Relaxed structures from a DFT study of interstitial H in amorphous In-Zn oxide (In:Zn = 5:1)

They can include metastable forms and reference structures, such as a clean host or a free molecule. Learned potentials proposed many of the starting structures, and made any amorphous part.

A periodic cell (HIn60O102Zn12, charge +1), relaxed in r2SCAN:
175
Lattice="13.2524 0 0 0 13.2524 0 0 0 13.2524" pbc="T T T"
O 12.233 5.401 0.007
In 10.789 6.942 0.021
In 6.753 9.7 0.064
O 4.653 9.893 0.23
O 4.683 2.364 0.337
In 7.46 6.505 0.336
Zn 4.215 11.733 0.361
O 6.384 4.723 0.49
In 10.096 11.472 0.61
O 11.301 2.865 0.716
H 4.213 3.106 0.774
O 6.049 12.635 0.818
O 8.817 13.221 0.764
O 2.529 3.944 0.897
Zn 9.686 4.321 1.074
O 1.508 9.268 1.287
O 6.792 8.133 1.409
O 3.143 13.018 1.377
O 11.715 10.204 1.483
O 8.432 10.477 1.452
In 10.089 1.364 1.706
In 1.737 2.176 1.739
In 12.987 11.984 1.724
In 2.381 5.839 1.828
In 4.914 0.922 1.928
In 12.53 4.574 1.887
In 12.971 8.254 1.891
O 10.961 7.598 2.011
O 8.373 5.742 2.111
O 11.066 12.764 2.071
O 8.777 2.963 2.191
O 3.5 7.601 2.342
In 6.973 4.115 2.418
O 0.616 0.557 2.5
In 7.316 11.978 2.501
O 0.419 6.253 2.575
Zn 10.23 9.494 2.645
O 10.78 4.748 2.916
O 0.452 3.311 3.011
O 3.282 1.813 3.129
O 6.021 2.366 3.093
Zn 7.328 8.634 3.093
In 2.308 9.351 3.284
O 0.91 11.274 3.279
In 2.446 12.79 3.369
In 9.837 6.562 3.496
O 8.433 0.042 3.626
O 5.635 12.95 3.56
O 10.937 1.671 3.729
O 3.031 5.023 3.709
O 3.529 10.981 3.713
O 5.755 4.904 3.96
O 9.117 8.487 3.972
O 0.147 8.837 3.956
O 6.851 10.403 3.978
In 4.385 6.886 4.142
In 13.01 1.446 4.205
In 4.331 3.3 4.215
In 9.767 3.381 4.199
O 10.783 10.633 4.218
In 10.326 12.789 4.275
Zn 1.21 4.505 4.399
O 6.398 7.548 4.48
In 6.857 1.081 4.731
In 12.838 10.817 4.84
In 5.191 11.306 4.915
O 8.852 5.391 5.002
O 1.754 0.584 5.141
O 2.821 8.211 5.058
O 11.238 7.134 5.226
O 12.283 12.929 5.217
O 8.304 2.451 5.38
In 0.117 7.441 5.462
O 0.322 2.937 5.605
In 6.864 5.698 5.593
Zn 7.028 9.055 5.564
In 10.369 9.117 5.758
O 5.122 1.795 5.88
O 1.079 5.703 5.908
O 10.722 3.888 6.07
O 3.365 3.783 6.182
O 4.812 6.256 6.223
O 1.226 10.533 6.185
O 6.458 12.639 6.22
O 9.68 12.847 6.295
O 5.303 9.502 6.478
O 3.791 11.748 6.503
In 2.042 2.239 6.559
In 10.105 5.834 6.692
In 3.12 9.57 6.728
O 8.529 9.706 6.673
In 1.829 12.46 6.702
O 11.711 10.518 6.77
In 2.878 5.959 6.896
In 8.149 11.774 7.004
In 9.135 2.78 7.245
O 6.799 4.211 7.227
O 7.535 6.955 7.225
In 12.316 3.317 7.258
In 11.486 12.841 7.321
In 5.011 3.283 7.42
In 4.861 0.115 7.471
O 0.155 8.143 7.459
In 5.498 7.742 7.718
O 10.48 7.652 7.713
O 2.757 0.774 7.862
O 11.144 1.711 7.852
O 3.323 7.791 7.964
O 0.214 12.641 8.045
In 0.086 10.193 8.103
O 0.819 2.745 8.343
O 9.389 4.646 8.371
O 12.47 5.101 8.35
In 8.64 8.37 8.444
O 2.976 4.886 8.705
O 2.144 10.142 8.719
O 8.589 1.558 8.751
O 5.359 1.801 8.829
In 12.278 7.124 8.858
In 7.362 5.327 8.954
O 7.704 11.785 8.967
O 6.718 8.88 9.148
In 1.031 4.647 9.34
O 5.572 6.333 9.327
In 1.062 0.963 9.449
O 4.685 12.376 9.384
O 10.903 12.489 9.36
Zn 7.16 2.055 9.812
In 6.117 10.812 9.832
In 10.379 1.363 9.918
In 2.51 8.308 9.886
O 8.645 6.682 9.993
O 0.933 6.819 10.002
O 9.496 9.508 10.026
O 12.653 10.056 10.098
Zn 4.04 5.567 10.241
O 4.46 9.695 10.286
In 9.239 11.606 10.384
In 2.968 11.19 10.453
In 4.392 0.856 10.599
O 7.321 3.898 10.555
In 9.935 5.119 10.596
O 1.284 12.479 10.59
O 2.579 1.805 10.667
Zn 5.503 7.949 10.653
O 12.457 1.077 10.778
O 11.436 6.806 10.786
O 10.798 3.277 10.858
In 12.473 12.115 10.899
O 9.025 0.281 11.207
O 3.755 7.25 11.244
Zn 8.491 8.187 11.2
In 11.229 9.142 11.3
O 4.192 4.062 11.355
O 0.676 4.222 11.363
O 6.239 1.407 11.493
O 2.094 9.54 11.654
O 7.246 11.121 11.733
O 10.792 11.227 11.931
In 0.346 6.425 12.005
O 3.604 12.602 11.952
In 12.411 2.762 12.143
In 2.456 3.296 12.145
In 5.987 3.497 12.149
O 6.815 7.916 12.065
Zn 1.762 13.249 12.494
In 7.403 13.19 12.489
O 9.696 8.558 12.659
O 9.304 5.495 12.753
O 12.665 8.279 12.796
Zn 0.634 9.947 12.83
O 1.042 1.816 13.014
O 0.284 11.884 12.972
O 1.988 6.699 13.232
In 3.208 8.404 13.175

A periodic cell (HIn60O102Zn12, charge +1), relaxed in HSE06:
175
Lattice="13.2524 0 0 0 13.2524 0 0 0 13.2524" pbc="T T T"
O 12.255 5.432 0.03
O 1.988 6.724 0.003
In 10.813 6.961 0.024
In 6.738 9.695 0.053
O 4.646 9.89 0.237
In 7.468 6.5 0.344
O 4.683 2.376 0.352
Zn 4.237 11.753 0.353
O 6.436 4.699 0.482
In 10.063 11.49 0.615
O 8.874 0.034 0.7
O 11.32 2.875 0.709
H 4.182 3.104 0.767
O 6.056 12.682 0.823
O 2.525 3.937 0.882
Zn 9.683 4.338 1.088
O 1.503 9.251 1.312
O 6.824 8.13 1.397
O 11.672 10.236 1.438
O 8.331 10.555 1.363
O 3.159 13.026 1.392
In 10.112 1.383 1.705
In 1.737 2.181 1.743
In 12.955 11.987 1.729
In 2.431 5.821 1.817
In 4.91 0.936 1.936
In 12.528 4.556 1.884
In 13.049 8.159 1.911
O 11.041 7.566 2.022
O 8.387 5.738 2.115
O 11.052 12.774 2.09
O 8.8 2.971 2.215
In 6.987 4.107 2.42
O 3.507 7.582 2.358
O 0.613 0.561 2.5
In 7.278 11.97 2.512
O 0.47 6.188 2.579
Zn 10.359 9.463 2.67
O 10.797 4.753 2.935
O 0.452 3.305 3.008
O 3.286 1.838 3.121
O 6.036 2.36 3.088
Zn 7.34 8.635 3.088
In 2.322 9.36 3.291
O 0.881 11.277 3.274
In 2.419 12.792 3.352
In 9.847 6.561 3.496
O 8.431 -0.001 3.63
O 5.638 12.952 3.561
O 10.948 1.678 3.732
O 3.068 5.012 3.704
O 3.508 11.009 3.713
O 9.155 8.498 3.918
O 5.791 4.88 3.974
O 0.17 8.81 3.969
O 6.817 10.396 3.979
In 13.017 1.447 4.209
In 4.349 3.301 4.209
In 9.784 3.382 4.209
In 4.385 6.907 4.156
O 10.82 10.63 4.235
In 10.335 12.789 4.273
Zn 1.22 4.547 4.361
O 6.402 7.547 4.475
In 6.878 1.075 4.714
In 12.854 10.818 4.857
In 5.171 11.319 4.906
O 8.858 5.413 5.011
O 2.881 8.275 5.043
O 1.758 0.585 5.133
O 11.229 7.161 5.245
O 12.282 12.935 5.218
O 8.333 2.431 5.384
In 0.09 7.453 5.507
O 0.329 2.936 5.61
In 6.866 5.718 5.592
Zn 6.994 9.063 5.569
O 5.151 1.769 5.841
In 10.366 9.131 5.76
O 1.127 5.749 5.876
O 10.722 3.903 6.081
O 3.404 3.754 6.217
O 4.803 6.271 6.212
O 1.23 10.537 6.204
O 6.452 12.623 6.22
O 9.694 12.788 6.29
O 5.3 9.504 6.51
O 3.782 11.743 6.501
In 2.04 2.247 6.564
In 10.09 5.839 6.699
In 3.126 9.572 6.739
O 8.531 9.693 6.66
In 1.825 12.467 6.687
O 11.728 10.504 6.771
In 2.897 5.934 6.917
In 8.139 11.758 6.989
In 9.14 2.802 7.246
O 6.806 4.233 7.22
O 7.511 6.964 7.232
In 12.317 3.308 7.252
In 11.487 12.846 7.321
In 5.086 3.212 7.367
In 4.857 0.081 7.473
O 0.124 8.144 7.488
O 10.46 7.633 7.729
In 5.489 7.74 7.727
O 2.754 0.772 7.839
O 11.142 1.714 7.844
O 3.316 7.792 7.961
O 0.217 12.653 8.028
In 0.082 10.194 8.116
O 12.477 5.101 8.328
O 0.812 2.738 8.351
O 9.377 4.656 8.369
In 8.626 8.367 8.447
O 8.596 1.598 8.747
O 2.906 4.931 8.735
O 2.129 10.122 8.735
O 5.361 1.762 8.804
In 12.257 7.112 8.871
O 7.702 11.741 8.943
In 7.349 5.322 8.965
O 6.711 8.874 9.154
O 5.561 6.33 9.324
In 1.067 0.953 9.441
In 0.992 4.646 9.355
O 4.678 12.361 9.382
O 10.899 12.503 9.356
Zn 7.158 2.036 9.828
In 6.111 10.804 9.836
In 10.368 1.367 9.909
In 2.499 8.296 9.882
O 8.632 6.663 9.997
O 0.906 6.827 10.028
O 9.487 9.506 10.027
O 12.623 10.08 10.099
Zn 4.03 5.564 10.242
O 4.452 9.701 10.288
In 9.23 11.609 10.362
O 7.257 3.89 10.545
In 2.95 11.173 10.46
In 4.391 0.827 10.595
In 9.943 5.133 10.604
O 1.263 12.473 10.582
O 2.587 1.778 10.668
Zn 5.502 7.944 10.656
O 12.444 1.079 10.78
O 11.417 6.802 10.779
O 10.786 3.283 10.859
In 12.454 12.124 10.902
O 8.973 0.282 11.147
O 3.742 7.261 11.242
Zn 8.498 8.172 11.204
In 11.217 9.169 11.308
O 4.163 4.078 11.386
O 0.663 4.209 11.369
O 6.213 1.396 11.499
O 2.079 9.535 11.658
O 7.21 11.134 11.721
O 10.765 11.251 11.928
O 3.583 12.584 11.942
In 0.36 6.434 12.022
In 12.402 2.753 12.131
In 2.439 3.277 12.136
O 6.82 7.91 12.07
In 5.955 3.492 12.151
Zn 1.744 13.243 12.484
In 7.407 13.188 12.488
O 9.713 8.553 12.653
O 9.325 5.521 12.764
O 12.664 8.276 12.794
Zn 0.623 9.943 12.853
O 1.043 1.818 13.019
O 0.273 11.883 12.987
In 3.206 8.417 13.149

A periodic cell (HIn60O102Zn12, charge -1), relaxed in r2SCAN:
175
Lattice="13.2524 0 0 0 13.2524 0 0 0 13.2524" pbc="T T T"
O 12.228 5.516 0.028
In 10.781 6.985 0.035
In 6.819 9.646 0.046
O 4.298 2.303 0.164
O 4.715 9.862 0.249
In 7.498 6.436 0.287
Zn 4.251 11.69 0.368
O 6.434 4.664 0.516
In 10.092 11.524 0.587
O 11.406 2.946 0.721
O 8.83 0.024 0.751
O 6.028 12.653 0.815
O 1.747 4.129 0.885
Zn 9.794 4.349 1.076
O 1.505 9.285 1.298
O 3.116 12.941 1.345
O 6.878 8.08 1.381
O 8.426 10.515 1.442
O 11.695 10.228 1.483
In 10.207 1.403 1.592
In 1.704 2.211 1.739
In 12.983 11.98 1.728
In 4.834 1.028 1.765
In 12.678 4.56 1.812
In 2.342 5.918 1.84
In 12.954 8.285 1.885
O 10.941 7.663 2.011
O 8.442 5.73 2.091
O 11.066 12.777 2.072
O 8.858 2.962 2.177
In 7.053 4.101 2.423
O 3.512 7.633 2.378
O 0.618 0.556 2.483
In 7.261 11.989 2.497
O 0.406 6.323 2.637
Zn 10.202 9.533 2.647
O 10.887 4.76 2.898
O 6.025 2.357 3.005
O 3.264 1.841 3.086
O 0.414 3.271 3.102
Zn 7.345 8.601 3.079
In 2.283 9.357 3.289
O 0.903 11.294 3.295
In 2.466 12.787 3.338
In 9.904 6.552 3.488
O 5.564 12.983 3.516
O 10.937 1.652 3.7
O 3.046 5.016 3.658
O 3.514 10.962 3.736
O 8.379 13.217 3.698
O 6.819 10.384 3.944
O 5.805 4.879 3.957
O 9.127 8.471 3.98
O 0.116 8.881 3.952
In 4.383 6.882 4.145
In 13.006 1.442 4.195
In 4.362 3.305 4.169
In 9.83 3.39 4.178
O 10.761 10.658 4.227
In 10.316 12.823 4.273
Zn 1.205 4.487 4.406
O 6.402 7.532 4.455
In 6.838 1.101 4.69
In 12.822 10.842 4.854
In 5.189 11.331 4.898
O 8.884 5.384 4.987
O 1.795 0.564 5.105
O 2.745 8.183 5.071
O 11.281 7.129 5.218
O 12.282 12.945 5.23
O 8.338 2.45 5.367
In 0.179 7.455 5.424
Zn 7.03 9.045 5.54
O 0.315 2.889 5.615
In 6.885 5.69 5.591
O 5.128 1.821 5.85
In 10.392 9.098 5.75
O 1.088 5.692 5.906
O 3.399 3.809 6.127
O 10.779 3.873 6.076
O 4.806 6.275 6.195
O 1.228 10.534 6.175
O 6.461 12.647 6.2
O 9.702 12.905 6.321
O 5.29 9.483 6.438
In 2.101 2.237 6.461
O 3.811 11.741 6.515
O 8.539 9.706 6.637
In 10.13 5.812 6.681
In 3.109 9.567 6.713
In 1.845 12.457 6.678
O 11.7 10.522 6.774
In 2.885 5.95 6.9
In 8.171 11.776 6.946
In 9.218 2.728 7.243
O 6.763 4.25 7.23
O 7.535 6.984 7.182
In 12.382 3.309 7.301
In 4.995 3.29 7.44
O 0.182 8.178 7.436
In 11.511 12.898 7.361
In 4.888 0.117 7.484
O 10.501 7.634 7.692
In 5.508 7.746 7.699
O 2.792 0.775 7.813
O 11.174 1.736 7.919
O 3.326 7.799 7.953
O 0.251 12.63 8.025
In 0.072 10.245 8.122
O 1.004 2.845 8.203
O 9.386 4.637 8.351
O 12.523 5.073 8.42
In 8.649 8.353 8.408
O 3.066 4.882 8.695
O 2.138 10.163 8.709
O 8.61 1.636 8.817
O 5.383 1.784 8.811
In 12.353 7.108 8.82
O 7.718 11.729 8.905
In 7.357 5.279 8.998
O 6.731 8.885 9.133
O 5.592 6.364 9.308
In 1.247 1.057 9.413
In 1.125 4.589 9.402
O 4.692 12.391 9.394
O 10.932 12.539 9.388
In 6.119 10.821 9.818
Zn 7.148 2.076 9.867
In 2.522 8.333 9.873
O 8.669 6.654 9.962
O 0.987 6.809 10.003
O 9.515 9.482 9.977
In 10.318 1.342 10.085
O 12.672 10.129 10.126
H 13.072 1.828 10.221
Zn 4.07 5.614 10.237
O 4.448 9.723 10.24
In 9.249 11.571 10.341
In 2.931 11.222 10.428
In 10.06 5.162 10.545
O 2.752 1.967 10.591
O 7.074 3.902 10.584
Zn 5.523 7.979 10.628
O 1.262 12.583 10.627
In 4.428 0.836 10.674
O 11.468 6.861 10.725
O 10.853 3.307 10.835
In 12.444 12.198 11.03
O 8.798 0.202 11.087
O 3.779 7.321 11.234
Zn 8.501 8.159 11.159
In 11.247 9.135 11.265
O 0.719 4.224 11.404
O 6.24 1.409 11.542
O 4.079 4.384 11.612
O 2.109 9.577 11.638
O 7.222 11.065 11.726
O 11.608 0.744 11.755
O 10.732 11.157 11.921
In 0.396 6.381 12.015
O 6.832 7.867 12.039
O 3.623 12.544 11.951
In 12.471 2.622 12.107
In 2.53 3.247 12.299
In 5.772 3.445 12.256
In 7.371 13.147 12.505
O 9.679 8.559 12.622
Zn 1.823 13.167 12.617
O 9.346 5.497 12.719
O 12.673 8.291 12.776
Zn 0.63 9.909 12.812
O 1.11 1.718 12.995
O 0.325 11.825 13.003
In 3.244 8.441 13.128
O 2.012 6.788 13.242

A periodic cell (HIn60O102Zn12, charge -1), relaxed in HSE06:
175
Lattice="13.2524 0 0 0 13.2524 0 0 0 13.2524" pbc="T T T"
O 12.251 5.529 0.046
O 2.027 6.804 0.015
In 10.807 6.998 0.027
In 6.807 9.643 0.039
O 4.327 2.279 0.126
In 7.509 6.437 0.296
O 4.707 9.851 0.26
Zn 4.264 11.696 0.37
O 6.476 4.647 0.492
In 10.076 11.54 0.588
O 8.876 0.07 0.7
O 11.407 2.948 0.719
O 6.04 12.676 0.811
O 1.826 4.119 0.885
Zn 9.788 4.357 1.086
O 1.488 9.273 1.329
O 6.918 8.088 1.37
O 8.37 10.571 1.388
O 3.132 12.945 1.362
O 11.664 10.25 1.457
In 10.214 1.417 1.607
In 4.831 1.034 1.75
In 1.697 2.221 1.744
In 12.96 11.982 1.735
In 12.66 4.563 1.823
In 2.377 5.901 1.843
In 12.995 8.233 1.915
O 10.99 7.638 2.015
O 8.443 5.726 2.096
O 11.06 12.791 2.077
O 8.872 2.969 2.202
In 7.057 4.093 2.41
O 3.507 7.617 2.404
O 0.615 0.565 2.488
In 7.237 11.977 2.504
O 0.438 6.282 2.629
Zn 10.269 9.517 2.657
O 10.886 4.768 2.915
O 6.039 2.345 2.959
O 3.272 1.86 3.063
O 0.411 3.281 3.09
Zn 7.336 8.604 3.085
In 2.294 9.367 3.298
O 0.876 11.302 3.297
In 2.44 12.795 3.326
In 9.901 6.556 3.486
O 5.585 12.977 3.511
O 10.947 1.659 3.71
O 3.077 5.007 3.671
O 3.493 10.995 3.738
O 8.391 13.191 3.683
O 9.143 8.48 3.945
O 5.846 4.838 3.97
O 0.138 8.859 3.975
O 6.788 10.382 3.952
In 13.012 1.449 4.199
In 4.381 3.299 4.152
In 9.839 3.393 4.189
In 4.358 6.914 4.177
O 10.786 10.659 4.232
In 10.326 12.821 4.274
Zn 1.217 4.522 4.382
O 6.382 7.535 4.45
In 6.867 1.099 4.646
In 12.831 10.839 4.869
In 5.172 11.351 4.888
O 8.887 5.407 4.995
O 1.804 0.578 5.103
O 2.802 8.253 5.062
O 11.267 7.158 5.233
O 12.283 12.952 5.229
O 8.372 2.426 5.376
In 0.142 7.473 5.482
O 0.335 2.901 5.607
In 6.883 5.718 5.579
Zn 6.997 9.049 5.558
O 5.166 1.826 5.737
In 10.378 9.116 5.747
O 1.132 5.743 5.878
O 10.784 3.895 6.078
O 3.443 3.78 6.187
O 4.792 6.282 6.192
O 1.232 10.54 6.192
O 6.446 12.643 6.21
O 9.713 12.842 6.316
In 2.102 2.251 6.48
O 5.287 9.491 6.478
O 3.797 11.737 6.514
O 8.538 9.709 6.633
In 10.116 5.819 6.686
In 3.114 9.573 6.731
In 1.833 12.467 6.66
O 11.717 10.498 6.762
In 2.899 5.92 6.932
In 8.153 11.772 6.946
In 9.238 2.748 7.246
O 6.791 4.279 7.213
O 7.503 7.02 7.166
In 5.118 3.191 7.332
In 12.389 3.311 7.282
In 11.511 12.909 7.357
In 4.876 0.05 7.516
O 0.15 8.179 7.474
O 10.474 7.619 7.703
In 5.492 7.742 7.711
O 2.789 0.767 7.799
O 11.181 1.743 7.887
O 3.318 7.804 7.953
O 0.246 12.625 8.007
In 0.068 10.253 8.131
O 0.991 2.844 8.205
O 9.374 4.647 8.344
O 12.51 5.082 8.395
In 8.631 8.352 8.408
O 2.124 10.145 8.73
O 5.405 1.733 8.752
O 8.636 1.664 8.814
O 2.94 4.971 8.754
In 12.319 7.107 8.843
O 7.707 11.697 8.9
In 7.34 5.268 9.006
O 6.722 8.873 9.147
O 5.579 6.35 9.302
In 1.261 1.055 9.417
In 1.05 4.588 9.425
O 4.688 12.372 9.421
O 10.926 12.551 9.376
In 6.118 10.8 9.839
Zn 7.149 2.042 9.858
In 2.496 8.314 9.867
O 8.642 6.634 9.962
O 0.929 6.839 10.047
O 9.502 9.481 9.975
In 10.315 1.345 10.086
O 12.636 10.15 10.121
H 13.096 1.845 10.211
Zn 4.047 5.606 10.238
O 4.443 9.724 10.259
In 9.253 11.573 10.316
In 2.915 11.198 10.443
O 2.771 1.929 10.602
O 7.054 3.876 10.563
In 10.046 5.166 10.551
Zn 5.517 7.961 10.632
O 1.248 12.575 10.617
In 4.433 0.801 10.702
O 11.417 6.866 10.721
O 10.848 3.318 10.832
In 12.432 12.201 11.024
O 8.785 0.191 11.056
O 3.758 7.326 11.226
Zn 8.505 8.144 11.159
In 11.234 9.152 11.271
O 0.716 4.218 11.425
O 6.241 1.384 11.527
O 4.086 4.367 11.608
O 2.09 9.566 11.645
O 11.625 0.761 11.712
O 7.194 11.069 11.73
O 10.714 11.173 11.918
In 0.422 6.387 12.049
O 6.833 7.862 12.046
O 3.597 12.522 11.956
In 12.468 2.628 12.104
In 5.777 3.438 12.241
In 2.548 3.23 12.296
In 7.389 13.141 12.503
O 9.691 8.549 12.614
Zn 1.799 13.169 12.606
O 9.361 5.519 12.733
O 12.667 8.286 12.774
Zn 0.621 9.906 12.841
O 1.112 1.73 13.002
O 0.31 11.828 13.017
In 3.245 8.447 13.096

A periodic cell (HIn60O102Zn12, charge +1), relaxed in r2SCAN:
175
Lattice="13.2524 0 0 0 13.2524 0 0 0 13.2524" pbc="T T T"
O 12.211 5.472 0
In 10.787 6.985 0.017
In 6.908 9.638 0.042
O 4.794 9.826 0.208
Zn 4.433 11.665 0.181
In 7.498 6.446 0.339
O 3.659 2.04 0.505
O 6.39 4.653 0.508
In 10.156 11.502 0.614
O 8.931 0.017 0.668
O 11.318 2.9 0.679
O 6.066 12.724 0.812
O 1.661 4.186 0.891
H 2.753 13.098 0.961
Zn 9.795 4.333 1.065
O 1.53 9.306 1.287
O 6.911 8.102 1.405
O 11.747 10.244 1.482
O 8.463 10.524 1.451
O 3.297 12.586 1.574
In 10.16 1.393 1.669
In 13.059 12.022 1.708
In 1.836 2.253 1.767
In 12.717 4.55 1.807
In 4.86 0.977 1.896
In 2.329 5.94 1.874
In 12.954 8.317 1.885
O 10.93 7.678 1.993
O 8.411 5.713 2.117
O 11.133 12.796 2.062
O 8.832 2.969 2.178
In 7.035 4.092 2.448
O 3.511 7.635 2.421
O 0.778 0.545 2.506
In 7.266 11.941 2.523
O 0.386 6.35 2.623
Zn 10.204 9.517 2.646
O 10.896 4.761 2.847
O 6.012 2.35 3.021
O 0.442 3.246 3.114
Zn 7.341 8.581 3.121
O 3.276 1.684 3.279
In 2.293 9.359 3.305
O 0.926 11.288 3.294
In 9.922 6.552 3.477
O 8.422 0.013 3.587
In 2.46 12.783 3.576
O 5.605 12.936 3.553
O 10.967 1.664 3.708
O 3.042 4.96 3.668
O 3.479 10.943 3.94
O 5.786 4.853 3.985
O 9.127 8.455 3.999
O 0.14 8.88 3.954
O 6.835 10.371 3.979
In 9.848 3.404 4.147
In 13.044 1.438 4.2
In 4.354 3.258 4.239
In 4.365 6.847 4.186
O 10.77 10.637 4.208
In 10.329 12.798 4.236
Zn 1.22 4.437 4.451
O 6.38 7.521 4.483
In 6.875 1.068 4.699
In 12.837 10.836 4.838
O 8.9 5.41 4.987
In 5.221 11.305 4.984
O 2.722 8.138 5.101
O 11.304 7.128 5.209
O 12.275 12.931 5.186
O 1.719 0.549 5.278
O 8.318 2.479 5.283
In 0.208 7.432 5.409
In 6.905 5.693 5.576
Zn 7.03 9.021 5.577
O 0.336 2.9 5.662
In 10.387 9.101 5.747
O 5.181 1.794 5.892
O 1.097 5.666 5.924
O 10.746 3.885 6.044
O 3.396 3.759 6.212
O 4.814 6.217 6.238
O 1.234 10.549 6.194
O 6.475 12.646 6.234
O 9.675 12.862 6.257
O 5.284 9.461 6.463
In 2.055 2.233 6.614
O 3.842 11.753 6.617
In 10.184 5.844 6.661
In 3.108 9.547 6.711
O 8.53 9.705 6.663
O 11.708 10.527 6.756
In 1.875 12.429 6.835
In 2.879 5.934 6.933
In 8.176 11.773 6.995
In 9.083 2.838 7.175
O 6.866 4.186 7.198
O 7.508 6.971 7.214
In 12.315 3.324 7.272
In 11.479 12.857 7.285
In 5.068 3.273 7.426
O 0.178 8.132 7.433
In 4.906 0.121 7.548
In 5.488 7.714 7.733
O 10.486 7.679 7.68
O 11.147 1.712 7.826
O 2.785 0.789 7.941
O 3.327 7.783 7.978
In 0.078 10.173 8.078
O 0.182 12.654 8.053
O 9.423 4.672 8.332
O 0.821 2.771 8.369
O 12.466 5.111 8.367
In 8.64 8.376 8.425
O 8.57 1.594 8.671
O 2.969 4.875 8.741
O 2.143 10.151 8.713
In 12.296 7.141 8.846
O 5.369 1.818 8.89
In 7.394 5.328 8.92
O 7.667 11.779 8.944
O 6.704 8.859 9.164
O 5.574 6.271 9.333
O 10.846 12.501 9.325
In 1.022 0.988 9.431
In 1.023 4.652 9.386
O 4.699 12.419 9.492
In 10.364 1.393 9.849
Zn 7.206 1.983 9.868
In 2.504 8.318 9.886
In 6.114 10.804 9.851
O 8.661 6.677 9.955
O 0.931 6.835 10.03
O 9.468 9.522 10.012
O 12.631 10.058 10.064
Zn 4.016 5.547 10.271
O 4.456 9.712 10.311
In 9.197 11.629 10.373
O 7.358 3.884 10.505
In 2.963 11.208 10.452
O 1.258 12.462 10.514
In 9.985 5.143 10.566
In 4.345 0.909 10.686
O 12.431 1.06 10.733
O 11.408 6.863 10.748
Zn 5.517 7.928 10.65
O 2.492 1.768 10.766
O 10.814 3.284 10.822
In 12.434 12.108 10.833
O 8.87 0.367 11.063
O 3.767 7.257 11.222
Zn 8.503 8.151 11.174
In 11.213 9.151 11.275
O 0.697 4.224 11.384
O 4.139 4.077 11.471
O 6.165 1.504 11.629
O 2.104 9.568 11.65
O 7.257 11.146 11.748
O 10.755 11.259 11.894
O 3.508 12.615 12.027
In 12.427 2.759 12.118
In 6.019 3.615 12.063
In 0.398 6.415 12.052
O 6.837 7.846 12.057
Zn 1.608 0.135 12.268
In 2.45 3.241 12.338
In 7.428 13.241 12.506
O 9.671 8.593 12.647
O 9.319 5.508 12.732
O 12.669 8.309 12.777
Zn 0.633 9.969 12.823
O 0.269 11.902 12.93
O 0.888 1.776 13.053
In 3.247 8.461 13.144
O 2.049 6.783 13.246
